Relaxed structures from a DFT study of P in place of N at the 180° domain wall on (10-10) in wurtzite AlN

They can include metastable forms and reference structures, such as a clean host or a free molecule. Learned potentials proposed many of the starting structures, and made any amorphous part.

The defect with the wall at one place (Al108N107P), relaxed in r2SCAN+rVV10:
216
Lattice="9.9454 0 0 0 9.3111 0 -0.0006 1.5534 24.2525" pbc="T T T"
N 2.723 2.242 0.943
Al 4.642 2.242 0.948
N 7.693 2.242 0.94
Al 9.612 2.241 0.948
N 2.723 5.347 0.944
Al 4.642 5.347 0.949
N 7.693 5.347 0.941
Al 9.613 5.347 0.949
N 2.723 8.451 0.941
Al 4.641 8.451 0.947
N 7.694 8.451 0.938
Al 9.613 8.451 0.946
N 0.251 0.69 1.81
Al 2.138 0.691 1.801
N 5.223 0.69 1.813
Al 7.109 0.69 1.798
N 0.251 3.793 1.808
Al 2.138 3.794 1.8
N 5.223 3.794 1.812
Al 7.109 3.794 1.797
N 0.251 6.9 1.808
Al 2.138 6.899 1.8
N 5.223 6.899 1.812
Al 7.109 6.9 1.797
N 2.724 0.691 3.598
Al 4.617 0.691 3.603
N 7.696 0.691 3.594
Al 9.59 0.691 3.598
N 2.724 3.793 3.597
Al 4.617 3.793 3.601
N 7.696 3.793 3.592
Al 9.591 3.792 3.594
N 2.724 6.9 3.597
Al 4.617 6.9 3.601
N 7.696 6.901 3.592
Al 9.591 6.902 3.594
N 0.235 2.241 4.484
Al 2.133 2.242 4.489
N 5.207 2.243 4.49
Al 7.105 2.242 4.483
N 0.237 5.347 4.467
Al 2.135 5.347 4.483
N 5.207 5.347 4.484
Al 7.103 5.347 4.474
N 0.235 8.452 4.484
Al 2.133 8.451 4.489
N 5.207 8.45 4.49
Al 7.105 8.451 4.483
Al 9.585 5.347 6.245
N 2.715 2.24 6.283
Al 4.611 2.242 6.28
N 7.688 2.243 6.274
Al 9.585 2.241 6.271
N 2.718 5.347 6.275
Al 4.612 5.347 6.274
N 7.688 5.347 6.261
N 2.715 8.453 6.283
Al 4.611 8.451 6.28
N 7.688 8.45 6.274
Al 9.585 8.453 6.271
N 0.232 3.805 7.135
N 0.232 6.888 7.135
N 0.223 0.691 7.169
Al 2.119 0.691 7.179
N 5.198 0.691 7.173
Al 7.097 0.691 7.165
Al 2.129 3.796 7.169
N 5.197 3.798 7.169
Al 7.092 3.8 7.153
Al 2.129 6.897 7.169
N 5.197 6.896 7.169
Al 7.092 6.894 7.153
N 7.684 3.805 8.938
Al 9.581 3.821 8.905
N 7.683 6.889 8.938
Al 9.581 6.873 8.905
N 2.695 0.691 8.975
Al 4.592 0.691 8.962
N 7.683 0.691 8.958
Al 9.583 0.691 8.966
N 2.709 3.798 8.965
Al 4.602 3.802 8.963
N 2.709 6.896 8.965
Al 4.602 6.892 8.963
N 5.183 2.245 9.84
N 0.227 2.289 9.794
Al 7.061 2.254 9.811
N 0.219 5.347 9.847
Al 7.092 5.347 9.846
N 0.227 8.405 9.794
N 5.183 8.448 9.84
Al 7.061 8.44 9.811
Al 2.129 2.247 9.877
Al 2.121 5.347 9.858
N 5.198 5.347 9.868
Al 2.129 8.447 9.877
Al 9.478 2.489 11.512
Al 9.478 8.205 11.512
N 7.611 2.312 11.594
N 7.701 5.347 11.639
N 7.611 8.383 11.594
N 2.784 2.258 11.659
Al 4.668 2.254 11.663
N 2.723 5.347 11.65
Al 4.603 5.347 11.67
Al 9.59 5.347 11.659
N 2.784 8.436 11.659
Al 4.668 8.44 11.663
N 0.238 3.849 12.536
Al 2.161 3.791 12.531
Al 7.088 3.822 12.527
N 0.238 6.845 12.536
Al 2.161 6.903 12.531
Al 7.088 6.872 12.527
N 5.227 10.003 12.537
Al 7.223 10.003 12.522
N 5.19 3.814 12.556
N 5.19 6.88 12.556
P 0.06 10.003 12.589
Al 2.341 10.003 12.589
Al 0.342 3.788 14.427
N 2.263 3.788 14.414
Al 5.324 3.8 14.432
N 7.25 3.794 14.405
Al 0.342 6.906 14.427
N 2.263 6.906 14.414
Al 5.324 6.894 14.432
N 7.25 6.901 14.405
Al 5.333 10.003 14.42
N 7.234 10.003 14.424
N 2.357 10.003 14.496
Al 0.46 10.003 14.725
Al 7.834 2.24 15.287
Al 2.887 2.271 15.319
N 4.763 2.253 15.306
Al 2.841 5.347 15.278
N 4.734 5.347 15.301
Al 7.831 5.347 15.277
N 9.717 5.347 15.301
Al 2.887 8.424 15.319
N 4.763 8.441 15.306
Al 7.834 8.455 15.286
N 9.726 2.281 15.394
N 9.726 8.413 15.394
Al 5.351 2.245 17.098
N 7.242 2.245 17.091
N 2.27 2.252 17.11
Al 0.365 5.347 17.098
N 2.263 5.348 17.086
Al 5.34 5.347 17.092
N 7.236 5.348 17.078
N 2.27 8.443 17.11
Al 5.351 8.45 17.098
N 7.242 8.45 17.091
Al 0.374 2.274 17.163
Al 0.374 8.421 17.163
Al 2.856 3.804 17.992
N 4.752 3.798 17.986
Al 7.821 3.8 17.983
N 9.717 3.817 18.019
Al 2.856 6.891 17.992
N 4.752 6.897 17.986
Al 7.821 6.895 17.983
N 9.717 6.878 18.019
Al 2.858 10.003 17.991
N 4.754 10.003 17.984
Al 7.827 10.003 17.983
N 9.729 10.003 18.006
Al 0.361 3.805 19.8
N 2.26 3.799 19.783
Al 5.334 3.797 19.779
N 7.23 3.798 19.776
Al 0.361 6.89 19.8
N 2.26 6.896 19.783
Al 5.334 6.898 19.779
N 7.23 6.898 19.776
Al 0.364 10.003 19.796
N 2.261 10.003 19.782
Al 5.335 10.003 19.777
N 7.233 10.003 19.775
Al 2.851 2.245 20.666
N 4.744 2.244 20.667
Al 7.821 2.245 20.662
N 9.716 2.246 20.676
Al 2.851 5.348 20.672
N 4.744 5.348 20.671
Al 7.82 5.348 20.667
N 9.713 5.348 20.69
N 9.716 8.449 20.677
Al 2.851 8.45 20.666
N 4.744 8.451 20.668
Al 7.821 8.45 20.662
Al 0.358 2.244 22.471
N 2.245 2.244 22.456
Al 5.33 2.244 22.465
N 7.216 2.244 22.452
Al 0.358 5.348 22.479
N 2.245 5.348 22.46
Al 5.33 5.348 22.468
N 7.215 5.348 22.456
Al 0.358 8.451 22.471
N 2.245 8.451 22.456
Al 5.33 8.451 22.465
N 7.217 8.451 22.453
Al 2.827 3.795 23.321
N 4.746 3.795 23.326
Al 7.798 3.795 23.318
N 9.717 3.794 23.329
Al 2.827 6.9 23.321
N 4.745 6.9 23.326
Al 7.798 6.9 23.319
N 9.718 6.901 23.33
Al 2.827 10.004 23.319
N 4.746 10.004 23.324
Al 7.798 10.004 23.316
N 9.718 10.004 23.325

The defect with the wall at one place (Al108N107P), relaxed in r2SCAN+rVV10:
216
Lattice="9.9454 0 0 0 9.3111 0 -0.0006 1.5534 24.2525" pbc="T T T"
N 2.724 2.242 0.942
Al 4.642 2.242 0.948
N 7.695 2.242 0.942
Al 9.614 2.241 0.947
N 2.723 5.347 0.943
Al 4.642 5.347 0.948
N 7.695 5.347 0.943
Al 9.614 5.347 0.948
N 2.723 8.451 0.941
Al 4.642 8.451 0.947
N 7.695 8.451 0.94
Al 9.614 8.451 0.945
N 0.253 0.69 1.81
Al 2.14 0.691 1.801
N 5.226 0.691 1.812
Al 7.112 0.691 1.8
N 0.254 3.793 1.807
Al 2.14 3.794 1.8
N 5.225 3.794 1.811
Al 7.112 3.794 1.799
N 0.254 6.9 1.807
Al 2.14 6.9 1.8
N 5.226 6.899 1.811
Al 7.112 6.9 1.799
N 2.731 0.691 3.597
Al 4.625 0.691 3.603
N 7.703 0.691 3.596
Al 9.597 0.691 3.599
N 2.731 3.793 3.596
Al 4.624 3.794 3.601
N 7.703 3.793 3.594
Al 9.598 3.792 3.595
N 2.731 6.901 3.596
Al 4.624 6.9 3.601
N 7.703 6.9 3.594
Al 9.598 6.902 3.595
N 0.244 2.241 4.484
Al 2.142 2.242 4.488
N 5.217 2.243 4.49
Al 7.114 2.242 4.486
N 0.246 5.347 4.468
Al 2.143 5.347 4.482
N 5.216 5.347 4.484
Al 7.113 5.347 4.479
N 0.244 8.452 4.484
Al 2.142 8.451 4.489
N 5.216 8.45 4.49
Al 7.114 8.451 4.486
Al 9.597 5.347 6.248
N 2.729 2.241 6.281
Al 4.625 2.243 6.28
N 7.701 2.243 6.277
Al 9.599 2.241 6.272
N 2.731 5.347 6.272
Al 4.625 5.347 6.274
N 7.701 5.347 6.267
N 2.729 8.453 6.281
Al 4.625 8.451 6.28
N 7.701 8.45 6.278
Al 9.599 8.453 6.273
N 0.246 3.805 7.138
N 0.246 6.889 7.138
N 0.24 0.691 7.169
Al 2.136 0.691 7.177
N 5.215 0.691 7.173
Al 7.114 0.691 7.17
Al 2.143 3.797 7.167
N 5.213 3.798 7.169
Al 7.108 3.799 7.161
Al 2.143 6.896 7.167
N 5.213 6.896 7.169
Al 7.108 6.895 7.161
N 7.701 3.804 8.948
Al 9.598 3.82 8.911
N 7.701 6.89 8.948
Al 9.598 6.874 8.911
N 2.717 0.691 8.973
Al 4.614 0.691 8.961
N 7.708 0.691 8.963
Al 9.607 0.691 8.967
N 2.727 3.8 8.958
Al 4.62 3.801 8.96
N 2.727 6.894 8.958
Al 4.62 6.893 8.96
N 5.217 2.245 9.835
Al 7.095 2.25 9.825
N 0.243 2.289 9.799
N 0.237 5.347 9.847
N 0.243 8.405 9.799
N 5.217 8.449 9.835
Al 7.095 8.444 9.825
Al 2.149 2.251 9.872
Al 2.14 5.347 9.86
N 5.212 5.347 9.868
Al 7.109 5.347 9.857
Al 2.149 8.443 9.872
Al 9.5 2.449 11.53
Al 9.5 8.245 11.53
N 2.828 2.284 11.635
Al 4.706 2.272 11.647
N 7.626 2.29 11.627
N 7.704 5.347 11.65
Al 9.603 5.347 11.649
N 2.828 8.41 11.635
Al 4.706 8.422 11.647
N 7.626 8.404 11.627
N 2.724 5.347 11.655
Al 4.615 5.347 11.663
Al 2.145 3.787 12.546
Al 2.145 6.907 12.546
N 0.245 3.844 12.554
N 5.214 3.818 12.58
Al 7.089 3.822 12.566
N 0.244 6.85 12.554
N 5.214 6.876 12.58
Al 7.089 6.872 12.566
P 0.267 10.002 12.596
Al 2.484 10.003 12.561
N 5.229 10.002 12.57
Al 7.171 10.002 12.56
N 2.717 3.79 14.354
Al 4.608 3.802 14.373
N 7.711 3.797 14.35
Al 9.602 3.79 14.364
N 2.717 6.905 14.354
Al 4.608 6.893 14.373
N 7.711 6.898 14.35
Al 9.602 6.904 14.364
N 2.826 10.003 14.416
Al 4.696 10.003 14.41
N 7.629 10.003 14.423
Al 9.485 10.003 14.664
Al 2.152 2.234 15.241
N 0.223 5.347 15.238
Al 2.138 5.347 15.223
N 5.203 5.347 15.239
Al 7.13 5.347 15.228
Al 2.153 8.461 15.241
N 0.222 2.279 15.325
N 5.205 2.272 15.257
Al 7.101 2.276 15.25
N 0.221 8.415 15.324
N 5.205 8.423 15.257
Al 7.101 8.419 15.25
N 2.271 2.245 17.127
N 7.227 2.249 17.125
Al 5.304 2.251 17.133
Al 0.332 5.348 17.119
N 2.254 5.348 17.105
Al 5.311 5.348 17.117
N 7.232 5.348 17.107
N 2.271 8.45 17.127
Al 5.304 8.444 17.133
N 7.227 8.446 17.125
Al 0.359 2.265 17.177
Al 0.359 8.43 17.177
Al 2.843 3.803 17.979
N 4.728 3.803 17.994
Al 7.813 3.8 17.983
N 9.698 3.81 18.014
Al 2.843 6.892 17.979
N 4.728 6.892 17.994
Al 7.813 6.895 17.983
N 9.698 6.885 18.014
Al 2.848 10.003 17.983
N 4.733 10.003 17.992
Al 7.81 10.003 17.981
N 9.702 10.003 18
Al 0.353 3.804 19.799
N 2.248 3.799 19.778
Al 5.325 3.799 19.786
N 7.219 3.798 19.779
Al 0.353 6.892 19.799
N 2.248 6.897 19.778
Al 5.325 6.897 19.786
N 7.219 6.897 19.779
Al 0.352 10.003 19.795
N 2.248 10.003 19.779
Al 5.327 10.003 19.786
N 7.222 10.003 19.779
Al 2.839 2.245 20.662
N 4.734 2.245 20.668
Al 7.811 2.245 20.662
N 9.707 2.246 20.673
Al 2.84 5.348 20.666
N 4.734 5.348 20.674
Al 7.81 5.348 20.667
N 9.704 5.348 20.686
Al 7.811 8.45 20.663
N 9.707 8.45 20.674
Al 2.839 8.45 20.662
N 4.734 8.451 20.669
Al 0.353 2.244 22.469
N 2.239 2.245 22.455
Al 5.325 2.244 22.465
N 7.211 2.245 22.454
Al 0.353 5.348 22.476
N 2.239 5.348 22.459
Al 5.325 5.348 22.469
N 7.21 5.348 22.459
Al 0.353 8.451 22.47
N 2.239 8.451 22.455
Al 5.325 8.451 22.466
N 7.211 8.451 22.455
Al 2.823 3.795 23.32
N 4.742 3.795 23.326
Al 7.795 3.795 23.319
N 9.714 3.795 23.327
Al 2.823 6.9 23.32
N 4.742 6.901 23.326
Al 7.795 6.9 23.32
N 9.714 6.901 23.328
Al 2.823 10.004 23.318
N 4.742 10.004 23.324
Al 7.795 10.004 23.317
N 9.714 10.004 23.324
